Relaxed structures from a DFT study of an N vacancy near the interface of SiO2 on the polar faces of GaN

They can include metastable forms and reference structures, such as a clean host or a free molecule. Learned potentials proposed many of the starting structures, and made any amorphous part.

A periodic cell (Ga79H6N74O73Si33, charge +3), relaxed in r2SCAN:
265
Lattice="11.4786 0 0 -0.4415 11.4701 0 0.483 -0.349 25.1699" pbc="T T T"
N 8.429 7.191 0.491
N 2.264 8.834 0.455
N 4.55 11.097 0.61
N 9.343 4.175 0.714
N 3.182 5.721 0.73
N 0.085 6.471 0.727
N 5.373 7.993 0.695
N 1.847 0.451 0.849
N 6.213 4.872 0.768
N 10.67 9.55 0.83
N 7.681 10.329 0.836
N 10.27 1.178 0.918
N 7.153 1.911 0.909
N 0.966 3.458 0.862
N 4.062 2.712 0.986
Ga 10.213 7.722 1.245
Ga 4.032 9.331 1.22
Ga 3.674 0.869 1.347
Ga 7.977 5.427 1.264
Ga 1.843 7.049 1.275
Ga 7.161 8.526 1.314
Ga 0.987 10.08 1.317
Ga 6.718 0.094 1.373
Ga 8.931 2.421 1.435
Ga 2.716 3.987 1.448
Ga 11.082 4.73 1.365
Ga 4.953 6.188 1.379
Ga 0.523 1.69 1.5
Ga 5.835 3.171 1.528
Ga 9.411 10.874 1.485
N 4.03 9.294 3.232
N 6.693 0.098 3.345
N 3.623 0.87 3.339
N 11.092 4.705 3.336
N 8.004 5.478 3.274
N 4.923 6.235 3.33
N 1.84 7.024 3.269
N 10.197 7.754 3.254
N 7.133 8.512 3.284
N 0.967 10.048 3.292
N 0.53 1.659 3.432
N 8.894 2.419 3.4
N 2.708 3.961 3.392
N 9.363 10.822 3.42
N 5.809 3.172 3.451
Ga 0.064 6.501 3.902
Ga 8.453 7.243 3.929
Ga 5.351 8.028 3.912
Ga 2.288 8.79 3.935
Ga 10.687 9.518 3.936
Ga 7.576 10.296 3.947
Ga 4.484 11.055 3.95
Ga 1.858 0.354 3.956
Ga 10.232 1.148 4.005
Ga 7.129 1.876 3.995
Ga 4.024 2.657 3.996
Ga 0.942 3.455 4
Ga 9.321 4.219 3.956
Ga 6.253 4.977 3.971
Ga 3.154 5.753 3.96
N 1.831 0.346 5.926
N 7.099 1.884 5.947
N 9.309 4.213 5.934
N 6.226 4.975 5.94
N 3.15 5.741 5.929
N 0.057 6.488 5.906
N 8.44 7.254 5.927
N 5.343 8.018 5.907
N 2.272 8.782 5.923
N 10.68 9.524 5.914
N 7.562 10.3 5.92
N 4.47 11.053 5.933
N 10.218 1.13 5.968
N 4.009 2.663 5.964
N 0.928 3.435 5.953
Ga 6.675 0.098 6.547
Ga 3.584 0.862 6.548
Ga 0.527 1.632 6.539
Ga 8.865 2.409 6.506
Ga 5.786 3.183 6.541
Ga 11.083 4.704 6.536
Ga 7.978 5.471 6.547
Ga 1.822 7 6.541
Ga 10.216 7.759 6.523
Ga 7.099 8.532 6.522
Ga 9.34 10.789 6.513
Ga 2.689 3.963 6.55
Ga 4.906 6.242 6.571
Ga 4.029 9.279 6.569
Ga 0.95 10.049 6.564
N 6.671 0.097 8.525
N 3.571 0.866 8.519
N 0.529 1.611 8.512
N 8.833 2.399 8.452
N 5.773 3.194 8.514
N 2.656 3.973 8.51
N 11.066 4.675 8.532
N 1.804 6.988 8.516
N 10.195 7.76 8.545
N 7.09 8.539 8.515
N 9.345 10.772 8.485
N 7.953 5.471 8.558
N 4.899 6.232 8.575
N 4.021 9.267 8.575
N 0.94 10.049 8.568
Ga 10.191 1.132 8.982
Ga 8.403 7.268 9.008
Ga 7.078 1.898 9.111
Ga 3.982 2.687 9.064
Ga 0.93 3.384 9.133
Ga 9.275 4.154 9.06
Ga 0.051 6.467 9.088
Ga 7.583 10.317 9.133
Ga 4.457 11.084 9.124
Ga 1.838 0.353 9.214
Ga 6.188 4.943 9.213
Ga 3.122 5.727 9.207
Ga 5.364 8 9.188
Ga 2.234 8.747 9.172
Ga 10.667 9.542 9.167
N 10.15 1.147 10.868
N 3.925 2.731 10.962
N 9.24 4.129 11.038
O 8.354 7.307 11.042
N 7.038 1.901 11.083
N -0.018 6.43 11.079
N 7.65 10.335 11.093
N 4.439 11.086 11.128
N 0.853 3.338 11.182
N 3.11 5.732 11.159
N 5.398 8.021 11.237
N 2.242 8.716 11.15
N 1.855 0.352 11.273
N 6.2 4.932 11.301
N 10.686 9.476 11.275
Ga 11.005 4.634 11.437
Ga 4.001 9.287 11.498
Ga 8.827 2.325 11.639
Ga 10.162 7.677 11.591
Ga 6.685 0.116 11.699
Ga 3.66 1 11.747
Ga 0.364 1.5 11.695
Ga 5.65 3.059 11.733
Ga 7.997 5.412 11.7
Ga 9.434 10.897 11.662
Ga 2.647 3.937 11.82
Ga 4.843 6.228 11.923
Ga 1.776 6.942 11.896
Ga 7.082 8.694 11.914
Ga 1.03 10.017 11.971
O 10.948 0.355 13.149
O 9.136 5.997 13.07
O 4.78 1.883 13.192
H 2.616 3.84 13.344
O 8.953 2.072 13.437
H 1.428 6.84 13.389
O 6.255 11.266 13.452
O 4.933 6.296 13.734
O 7.527 8.939 13.67
O 1.513 9.883 13.716
Si 9.853 0.993 14.232
Si 7.162 10.365 14.418
Si 9.293 5.556 14.613
O 3.221 8.059 14.632
O 6.165 3.404 14.687
O 8.564 11.172 14.746
Si 4.957 2.289 14.775
O 10.281 4.323 14.817
Si 2.501 9.491 14.919
Si 4.023 6.698 15.004
O 3.706 10.571 15.005
O 7.867 5.327 15.341
O 2.934 5.515 15.29
O 9.948 6.929 15.274
O 10.652 1.752 15.412
O 3.595 2.927 15.354
O 1.063 3.57 15.664
O 5.481 1.147 15.769
O 6.256 10.219 15.763
Si 10.981 3.268 15.878
Si 2.588 4.063 15.924
Si 6.948 4.085 15.927
Si 4.864 11.027 16.052
O 4.932 6.968 16.347
O 1.769 9.462 16.351
Si 9.357 7.548 16.584
O 8.735 8.977 16.572
O 7.922 3.061 16.701
O 5.872 4.649 16.975
O 10.886 10.303 16.962
O 10.37 3.473 17.377
O 2.698 4.192 17.503
Si 5.455 6.088 17.613
Si 0.808 9.708 17.602
Si 9.394 10.15 17.556
O 4.409 10.788 17.574
O 8.828 -0.102 17.736
O 9.377 6.657 17.847
Si 8.869 3.267 18.02
O 6.806 6.673 18.343
O 0.564 8.238 18.291
O 4.304 5.896 18.713
O 1.33 10.808 18.662
O 8.387 4.568 18.86
Si 2.964 4.977 18.877
Si 8.227 6.16 18.945
O 8.67 2.054 19.049
O 9.584 9.451 18.994
Si 5.055 -0.15 19.103
Si 8.186 0.513 19.139
O 6.614 0.289 19.204
O 1.715 5.954 19.22
O 4.207 1.219 19.32
Si 1.085 7.393 19.618
O 3.224 3.787 19.913
Si 1.46 0.01 20.129
O 4.195 10.075 20.075
O 1.818 1.583 20.19
Si 3.328 2.217 20.275
O 8.636 6.798 20.344
O 2.241 8.291 20.276
O 8.828 -0.231 20.428
Si 9.657 10.244 20.429
O 11.396 -0.276 20.496
O 11.279 7.111 20.589
Si 2.999 9.514 21.037
O 1.959 10.748 21.209
Si 9.839 7.415 21.275
O 9.662 9.018 21.456
O 4.048 2.267 21.706
O 5.347 0.042 22.347
O 3.287 8.951 22.534
O 9.63 6.742 22.748
Si 4.841 1.476 22.849
O 5.744 8.938 23.416
O 4.907 4.452 23.522
O 1.133 7.616 23.483
O 6.048 2.215 23.649
O 9.744 2.227 23.623
O 8.345 4.434 23.647
O 11.029 4.597 23.551
O 2.308 5 23.566
O 6.951 6.55 23.643
O 1.087 1.172 23.728
O 7.76 -0.265 23.809
O 4.247 6.889 23.807
O 8.342 8.618 23.784
Si 2.277 8.683 23.802
Ga 5.574 10.674 23.79
O 9.884 10.651 23.818
O 3.668 1.016 23.945
Ga 0.758 5.875 23.934
Si 8.512 7.025 23.903
O 1.596 10.169 23.891
Ga 6.589 3.996 23.988
Ga 10.821 0.891 24.11
Si 9.766 3.764 24.055
Si 3.754 5.357 24.097
Si 5.709 7.534 24.088
Si 2.278 0.257 24.249
Si 8.421 10.148 24.231
H 1.466 3.057 25.007
H 11.102 9.325 24.983
H 7.596 1.538 25.052
H 4.627 2.397 25.14

A periodic cell (Ga79H6N74O73Si33, charge +1), relaxed in r2SCAN:
265
Lattice="11.4786 0 0 -0.4415 11.4701 0 0.483 -0.349 25.1699" pbc="T T T"
N 2.282 8.844 0.435
N 8.446 7.202 0.485
N 4.571 11.108 0.588
N 9.363 4.184 0.688
N 6.234 4.883 0.743
N 3.203 5.731 0.708
N 0.102 6.48 0.705
N 5.393 8.008 0.675
N 1.868 0.463 0.83
N 0.988 3.469 0.837
N 10.69 9.562 0.808
N 7.702 10.344 0.817
N 10.292 1.188 0.893
N 7.177 1.922 0.885
N 4.085 2.724 0.96
Ga 10.235 7.735 1.24
Ga 4.053 9.343 1.211
Ga 3.696 0.882 1.336
Ga 7.999 5.435 1.26
Ga 1.861 7.057 1.264
Ga 7.181 8.541 1.31
Ga 1.006 10.092 1.309
Ga 6.739 0.108 1.365
Ga 8.954 2.432 1.424
Ga 2.738 3.996 1.433
Ga 11.102 4.739 1.355
Ga 4.975 6.2 1.366
Ga 0.544 1.704 1.487
Ga 5.858 3.182 1.512
Ga 9.432 10.885 1.476
N 1.866 7.038 3.242
N 10.224 7.769 3.23
N 4.06 9.309 3.208
N 6.722 0.112 3.324
N 3.652 0.883 3.314
N 11.118 4.72 3.312
N 8.033 5.492 3.251
N 4.953 6.249 3.306
N 7.162 8.528 3.263
N 0.994 10.062 3.27
N 0.556 1.675 3.408
N 8.923 2.434 3.377
N 5.839 3.185 3.426
N 2.734 3.974 3.366
N 9.39 10.837 3.398
Ga 1.885 0.37 3.946
Ga 3.181 5.768 3.946
Ga 0.089 6.517 3.899
Ga 8.482 7.258 3.926
Ga 5.383 8.043 3.907
Ga 2.317 8.804 3.924
Ga 10.713 9.532 3.934
Ga 7.606 10.309 3.949
Ga 4.515 11.07 3.942
Ga 10.259 1.162 4.002
Ga 7.16 1.891 3.988
Ga 4.053 2.671 3.984
Ga 0.966 3.471 3.992
Ga 9.349 4.235 3.954
Ga 6.284 4.991 3.965
N 1.865 0.367 5.897
N 10.251 1.148 5.947
N 7.138 1.899 5.926
N 4.043 2.678 5.935
N 0.956 3.455 5.929
N 9.343 4.234 5.913
N 6.264 4.991 5.916
N 3.181 5.759 5.898
N 0.086 6.511 5.874
N 8.475 7.269 5.896
N 5.387 8.038 5.881
N 2.313 8.801 5.888
N 10.713 9.54 5.889
N 7.598 10.313 5.903
N 4.51 11.072 5.909
Ga 6.718 0.112 6.548
Ga 3.618 0.876 6.538
Ga 0.559 1.651 6.536
Ga 8.904 2.433 6.508
Ga 5.823 3.198 6.529
Ga 2.72 3.98 6.534
Ga 11.117 4.734 6.542
Ga 1.849 7.021 6.529
Ga 10.245 7.778 6.544
Ga 7.146 8.541 6.537
Ga 9.379 10.804 6.522
Ga 8.016 5.497 6.559
Ga 4.94 6.263 6.554
Ga 4.07 9.295 6.559
Ga 0.986 10.066 6.553
N 8.877 2.428 8.441
N 6.722 0.115 8.512
N 3.614 0.88 8.493
N 0.568 1.633 8.492
N 5.81 3.201 8.48
N 2.692 3.987 8.476
N 11.107 4.712 8.51
N 7.991 5.493 8.536
N 4.933 6.258 8.525
N 1.839 7.016 8.475
N 10.225 7.786 8.512
N 7.146 8.549 8.506
N 4.079 9.29 8.541
N 0.995 10.072 8.514
N 9.389 10.796 8.467
Ga 10.229 1.15 8.987
Ga 4.017 2.703 9.042
Ga 7.124 1.92 9.108
Ga 0.96 3.413 9.125
Ga 9.321 4.189 9.068
Ga 0.079 6.527 9.143
Ga 8.464 7.283 9.112
Ga 2.283 8.772 9.14
Ga 7.637 10.324 9.14
Ga 4.506 11.104 9.117
Ga 1.876 0.366 9.203
Ga 6.212 4.961 9.186
Ga 3.153 5.752 9.167
Ga 5.416 8.014 9.185
Ga 10.726 9.551 9.206
N 10.181 1.199 10.868
N 3.959 2.738 10.932
N 9.302 4.187 11.04
O 8.242 7.228 11.028
N 7.087 1.924 11.072
N 3.161 5.737 11.093
N 0.074 6.492 11.067
N 2.31 8.747 11.096
N 7.706 10.335 11.101
N 4.501 11.114 11.114
N 0.889 3.36 11.15
N 6.177 4.92 11.203
N 5.432 8.037 11.213
N 10.81 9.603 11.151
N 1.922 0.399 11.253
Ga 11.08 4.726 11.388
Ga 4.056 9.308 11.472
Ga 8.876 2.386 11.648
Ga 7.97 5.431 11.636
Ga 9.522 10.906 11.609
Ga 6.757 0.125 11.694
Ga 3.71 1.022 11.728
Ga 0.407 1.527 11.679
Ga 5.68 3.087 11.68
Ga 2.681 3.964 11.772
Ga 1.821 6.954 11.827
Ga 4.871 6.238 11.873
Ga 7.187 8.628 11.888
Ga 1.075 10.046 11.896
Ga 10.386 7.842 12.309
O 11.007 0.395 13.15
O 4.79 1.954 13.201
H 2.651 3.886 13.299
O 8.957 2.046 13.435
O 8.271 5.526 13.384
H 1.674 6.87 13.35
O 6.706 -0.092 13.466
O 1.601 9.842 13.644
O 4.843 6.281 13.696
O 7.346 8.944 13.684
Si 9.866 0.965 14.21
Si 7.128 10.395 14.393
O 8.583 11.126 14.701
Si 4.877 2.308 14.798
Si 8.937 5.376 14.778
O 3.22 8.029 14.828
O 6.06 3.44 14.896
O 10.082 4.268 14.93
Si 2.494 9.474 14.917
Si 4 6.628 15.015
O 3.704 10.549 15.012
O 9.603 6.832 15.242
O 3.458 2.87 15.34
O 2.883 5.471 15.307
O 10.607 1.706 15.448
O 0.942 3.602 15.688
O 5.377 1.162 15.804
O 6.257 10.292 15.773
Si 10.872 3.23 15.916
Si 2.489 4.031 15.923
O 7.768 5.213 15.905
Si 4.84 11.037 16.055
Si 6.8 3.932 16.24
O 4.979 6.755 16.346
O 1.682 9.546 16.312
Si 9.098 7.47 16.569
O 8.601 8.95 16.613
O 7.774 2.844 16.931
O 10.782 10.274 16.97
O 5.713 4.433 17.314
O 10.292 3.376 17.442
O 2.631 4.147 17.509
Si 0.73 9.718 17.573
Si 9.303 10.1 17.579
O 4.4 10.77 17.584
Si 5.375 5.975 17.713
O 8.763 -0.132 17.807
O 9.288 6.691 17.903
Si 8.826 3.174 18.141
O 0.552 8.25 18.286
O 6.723 6.575 18.446
O 1.242 10.824 18.642
O 4.158 5.937 18.762
O 8.384 4.519 18.939
Si 2.861 4.952 18.875
Si 8.184 6.109 18.993
O 9.53 9.411 19.02
Si 5.01 -0.155 19.104
Si 8.139 0.473 19.218
O 8.693 1.994 19.224
O 1.594 5.909 19.197
O 6.556 0.308 19.265
O 4.135 1.202 19.305
Si 1.041 7.378 19.593
O 3.133 3.769 19.923
Si 1.393 -0.015 20.124
O 4.144 10.067 20.071
O 1.771 1.552 20.237
Si 3.276 2.2 20.275
O 2.231 8.222 20.27
O 8.596 6.754 20.397
Si 9.608 10.205 20.447
O 11.324 -0.279 20.5
O 8.302 11.148 20.495
O 11.246 7.105 20.581
Si 2.954 9.474 21.015
O 1.88 10.678 21.183
Si 9.817 7.389 21.285
O 9.652 8.988 21.481
O 4.048 2.263 21.681
O 5.358 0.046 22.33
O 3.281 8.942 22.515
Si 4.853 1.482 22.825
O 9.649 6.735 22.771
O 5.753 8.944 23.388
O 4.921 4.46 23.499
O 11.052 4.593 23.524
O 2.326 5.02 23.542
O 1.134 7.627 23.475
O 6.063 2.226 23.612
O 9.768 2.231 23.596
O 8.36 4.425 23.618
O 6.968 6.555 23.634
O 1.105 1.176 23.702
O 7.775 -0.259 23.785
O 4.269 6.897 23.787
O 8.348 8.626 23.777
Si 2.284 8.689 23.795
Ga 5.589 10.68 23.776
O 9.897 10.658 23.791
O 3.682 1.028 23.924
Ga 0.768 5.882 23.922
Si 8.525 7.036 23.912
O 1.614 10.18 23.875
Si 9.784 3.767 24.035
Ga 6.604 4.006 23.973
Ga 10.841 0.895 24.095
Si 3.772 5.367 24.081
Si 5.727 7.546 24.075
Si 2.295 0.267 24.237
Si 8.437 10.158 24.218
H 7.624 1.547 25.029
H 1.485 3.069 24.983
H 11.122 9.335 24.961
H 4.646 2.408 25.116

A periodic cell (Ga79H6N74O73Si33, charge -4, net moment 1 μB), relaxed in r2SCAN:
265
Lattice="11.4786 0 0 -0.4415 11.4701 0 0.483 -0.349 25.1699" pbc="T T T"
N 2.299 8.869 0.391
N 8.466 7.224 0.477
N 5.418 8.04 0.65
N 4.607 11.136 0.565
N 9.39 4.2 0.657
N 6.258 4.898 0.708
N 3.233 5.75 0.68
N 0.124 6.496 0.688
N 1.895 0.481 0.824
N 1.023 3.488 0.822
N 10.721 9.588 0.798
N 7.733 10.38 0.8
N 10.326 1.206 0.877
N 7.211 1.941 0.858
N 4.122 2.74 0.939
Ga 10.265 7.758 1.25
Ga 4.074 9.372 1.212
Ga 3.732 0.898 1.348
Ga 8.026 5.453 1.258
Ga 1.889 7.082 1.258
Ga 7.207 8.572 1.319
Ga 1.04 10.105 1.328
Ga 6.768 0.132 1.381
Ga 8.987 2.451 1.423
Ga 2.777 4.017 1.431
Ga 11.132 4.758 1.354
Ga 5.008 6.228 1.355
Ga 0.575 1.727 1.495
Ga 5.894 3.202 1.507
Ga 9.463 10.905 1.488
N 8.079 5.511 3.229
N 1.914 7.068 3.222
N 10.268 7.798 3.219
N 4.11 9.337 3.196
N 6.775 0.139 3.324
N 3.701 0.909 3.307
N 11.167 4.745 3.293
N 5.004 6.279 3.283
N 7.209 8.558 3.254
N 1.038 10.09 3.271
N 0.604 1.703 3.398
N 8.973 2.454 3.356
N 5.894 3.205 3.407
N 2.79 4.003 3.351
N 9.434 10.864 3.396
Ga 0.138 6.548 3.908
Ga 8.527 7.281 3.932
Ga 5.437 8.071 3.929
Ga 2.371 8.831 3.936
Ga 1.935 0.399 3.967
Ga 10.31 1.187 4.022
Ga 7.217 1.917 4.011
Ga 4.109 2.697 3.997
Ga 1.021 3.501 4.001
Ga 9.401 4.253 3.958
Ga 6.33 5.016 3.968
Ga 3.234 5.803 3.954
Ga 10.758 9.558 3.963
Ga 7.655 10.33 3.986
Ga 4.567 11.094 3.964
N 1.931 0.405 5.896
N 10.325 1.179 5.944
N 7.218 1.924 5.934
N 4.118 2.707 5.926
N 1.03 3.491 5.917
N 9.417 4.244 5.887
N 6.32 5.013 5.894
N 3.255 5.802 5.886
N 0.152 6.552 5.858
N 8.535 7.283 5.874
N 5.472 8.065 5.881
N 2.389 8.837 5.881
N 10.773 9.573 5.9
N 7.671 10.33 5.924
N 4.583 11.102 5.909
Ga 2.798 4.022 6.542
Ga 11.182 4.775 6.546
Ga 1.916 7.061 6.549
Ga 6.792 0.135 6.592
Ga 3.69 0.905 6.564
Ga 0.628 1.692 6.573
Ga 8.987 2.456 6.559
Ga 5.9 3.227 6.559
Ga 8.084 5.505 6.559
Ga 5.019 6.299 6.588
Ga 10.287 7.801 6.572
Ga 7.234 8.547 6.609
Ga 4.156 9.318 6.591
Ga 1.059 10.099 6.574
Ga 9.446 10.849 6.571
N 6.817 0.137 8.527
N 3.698 0.915 8.489
N 0.659 1.705 8.501
N 8.99 2.436 8.474
N 5.901 3.224 8.49
N 2.799 4.048 8.453
N 11.184 4.783 8.468
N 8.06 5.441 8.468
N 5.035 6.307 8.534
N 1.921 7.07 8.473
N 10.26 7.817 8.502
N 4.192 9.314 8.532
N 1.084 10.118 8.507
N 9.474 10.863 8.497
N 7.267 8.542 8.554
Ga 4.1 2.742 9.05
Ga 10.356 1.198 9.117
Ga 1.044 3.519 9.139
Ga 9.432 4.213 9.117
Ga 0.14 6.59 9.143
Ga 1.953 0.424 9.238
Ga 7.226 1.944 9.153
Ga 6.301 4.995 9.224
Ga 3.253 5.818 9.18
Ga 2.408 8.831 9.182
Ga 10.8 9.583 9.171
Ga 7.73 10.329 9.199
Ga 4.588 11.117 9.167
Ga 8.519 7.171 9.325
Ga 5.532 8.062 9.299
N 4.061 2.812 10.924
N 10.383 1.268 11.003
N 1.032 3.59 11.05
N 9.438 4.206 11.037
N 0.072 6.679 11.042
N 7.205 1.976 11.098
N 3.265 5.87 11.089
N 2.451 8.838 11.083
N 10.884 9.667 11.091
N 7.804 10.405 11.139
N 4.604 11.176 11.088
N 2.011 0.465 11.24
N 6.27 4.987 11.245
N 5.668 8.073 11.272
Ga 8.134 5.574 11.537
Ga 11.185 4.87 11.638
Ga 6.829 0.169 11.708
Ga 3.81 1.07 11.691
Ga 9.012 2.437 11.725
Ga 5.789 3.149 11.695
Ga 2.784 4.088 11.738
Ga 9.61 10.973 11.699
Ga 1.878 7.098 11.803
Ga 10.168 7.963 11.849
Ga 1.164 10.094 11.828
Ga 0.623 1.803 11.867
Ga 4.975 6.346 11.948
Ga 4.209 9.371 11.894
Ga 7.472 8.68 12.049
O 4.848 2.058 13.194
H 2.809 4.05 13.262
O 8.432 5.499 13.343
H 1.785 6.938 13.317
O 10.554 -0.181 13.433
O 11.128 5.258 13.417
O 6.598 -0.048 13.474
O 8.919 1.939 13.48
O 1.339 9.681 13.611
O 4.737 6.354 13.805
O 7.264 9.03 13.834
Si 9.77 5.388 14.235
Si 9.662 0.799 14.355
Si 6.893 10.445 14.506
Si 4.851 2.437 14.775
O 6.017 3.593 14.881
Si 2.261 9.476 14.887
O 3.135 8.115 15.013
O 3.298 10.733 14.986
O 8.612 -0.201 15.119
Si 3.871 6.68 15.117
O 9.748 4.106 15.245
O 3.389 2.957 15.257
O 9.746 6.686 15.265
O 2.722 5.527 15.386
O 10.563 1.57 15.492
O 0.814 3.569 15.749
O 5.833 10.237 15.739
O 5.239 1.231 15.783
Si 2.362 4.035 15.894
Si 10.754 3.096 15.989
O 7.409 5.706 15.989
Si 4.508 11.116 15.982
Si 6.757 4.212 16.176
O 1.378 9.513 16.249
Si 8.586 6.799 16.366
O 4.761 6.749 16.539
O 8.186 8.369 16.618
O 7.766 3.121 16.809
O 10.38 9.891 16.9
O 5.59 4.394 17.298
O 2.598 4.018 17.49
Si 0.394 9.592 17.479
Si 8.902 9.551 17.47
O 4.024 10.819 17.504
O 10.268 3.139 17.576
O 7.921 10.812 17.744
Si 5.235 5.883 17.832
O 9.11 6.337 17.843
Si 8.729 3.059 18.112
O 0.435 8.186 18.32
O 0.859 10.8 18.491
O 6.575 6.364 18.674
O 8.462 1.688 18.925
Si 2.691 4.812 18.866
O 4.026 5.74 18.905
Si 4.73 -0.188 19.017
Si 7.872 0.192 19.038
Si 8.108 5.883 19.032
O 9.257 9.078 18.997
O 8.293 4.268 19.127
O 1.406 5.777 19.083
O 6.282 0.205 19.181
O 3.887 1.174 19.276
Si 0.938 7.253 19.544
Si 1.088 -0.191 20.03
O 2.757 3.633 19.964
O 3.875 10.049 20.006
O 2.23 7.957 20.216
O 1.572 1.328 20.341
Si 3.027 2.084 20.305
Si 9.342 10.015 20.321
O 8.575 6.555 20.426
O 8.012 10.928 20.375
O 10.561 11.08 20.369
O 11.207 7.031 20.619
Si 2.754 9.316 20.923
O 1.493 10.328 21.022
Si 9.75 7.291 21.265
O 9.507 8.885 21.446
O 3.913 2.191 21.651
O 5.33 0.037 22.304
O 3.197 8.906 22.43
Si 4.819 1.478 22.774
O 9.641 6.719 22.795
O 5.731 8.966 23.347
O 6.048 2.245 23.504
O 4.921 4.474 23.463
O 11.068 4.598 23.489
O 2.336 5.074 23.512
O 1.086 7.668 23.482
O 9.811 2.236 23.562
O 8.364 4.386 23.575
O 6.983 6.578 23.621
O 7.795 -0.248 23.736
O 1.132 1.2 23.69
O 4.294 6.914 23.758
Si 2.265 8.71 23.771
O 8.341 8.652 23.779
O 1.647 10.224 23.827
Ga 5.602 10.705 23.759
O 9.918 10.672 23.765
O 3.698 1.053 23.927
Ga 6.605 4.007 23.949
Ga 0.762 5.908 23.917
Si 8.533 7.068 23.925
Si 9.8 3.772 24.012
Ga 10.87 0.903 24.093
Si 3.786 5.393 24.064
Si 5.743 7.576 24.059
Si 2.315 0.293 24.247
Si 8.457 10.185 24.209
H 7.667 1.556 25.003
H 1.517 3.084 24.97
H 11.154 9.356 24.952
H 4.672 2.414 25.094
